Relaxed structures from a DFT study of the reaction H2* → 2 H* on Rh(111) precovered with 9.9 O per nm²

They can include metastable forms and reference structures, such as a clean host or a free molecule. Learned potentials proposed many of the starting structures, and made any amorphous part.

A slab (O10Rh64), relaxed in rev-vdW-DF2 with the first 32 atoms held:
74
Lattice="10.7803 0 0 -5.3901 9.336 0 0 0 22.5" pbc="T T F"
Rh 0 1.556 6
Rh 2.695 1.556 6
Rh 5.39 1.556 6
Rh 8.085 1.556 6
Rh -1.347 3.89 6
Rh 1.347 3.89 6
Rh 4.043 3.89 6
Rh 6.738 3.89 6
Rh -2.695 6.224 6
Rh 0 6.224 6
Rh 2.695 6.224 6
Rh 5.39 6.224 6
Rh -4.043 8.558 6
Rh -1.348 8.558 6
Rh 1.348 8.558 6
Rh 4.043 8.558 6
Rh 1.347 0.778 8.2
Rh 4.043 0.778 8.2
Rh 6.738 0.778 8.2
Rh 9.433 0.778 8.2
Rh 0 3.112 8.2
Rh 2.695 3.112 8.2
Rh 5.39 3.112 8.2
Rh 8.085 3.112 8.2
Rh -1.347 5.446 8.2
Rh 1.347 5.446 8.2
Rh 4.043 5.446 8.2
Rh 6.738 5.446 8.2
Rh -2.695 7.78 8.2
Rh 0 7.78 8.2
Rh 2.695 7.78 8.2
Rh 5.39 7.78 8.2
Rh 2.698 4.673 10.34
Rh 1.349 2.329 10.372
Rh 4.055 2.338 10.378
Rh 6.741 2.329 10.376
Rh 9.427 2.336 10.352
Rh -2.697 4.675 10.352
Rh 0.007 4.671 10.375
Rh 5.374 4.665 10.386
Rh -1.348 6.995 10.385
Rh 1.36 7.014 10.387
Rh 4.04 7.003 10.421
Rh 6.728 6.996 10.36
Rh -5.376 9.329 10.355
Rh -2.696 9.33 10.389
Rh -0.003 9.334 10.353
Rh 2.699 9.321 10.38
Rh -0.006 1.589 12.543
Rh -1.358 3.897 12.52
Rh 6.749 3.861 12.547
Rh 2.608 1.547 12.6
Rh 5.421 1.633 12.638
Rh 8.101 1.65 12.615
Rh 1.264 3.849 12.64
Rh -0.041 6.194 12.6
Rh 4.012 3.862 12.686
Rh -2.667 6.155 12.653
Rh 2.667 6.25 12.695
Rh -4.051 8.584 12.65
Rh -1.329 8.561 12.708
Rh 1.41 8.581 12.676
Rh 4.016 8.594 12.659
Rh 5.398 6.201 12.794
O 4.018 0.863 13.809
O 9.494 0.914 13.847
O 1.249 5.401 13.848
O -2.715 7.737 13.84
O 0.051 7.731 13.844
O 6.785 0.869 13.864
O 2.588 3.051 13.864
O 6.823 5.27 13.887
O 3.991 5.413 13.904
O 5.365 7.866 13.884
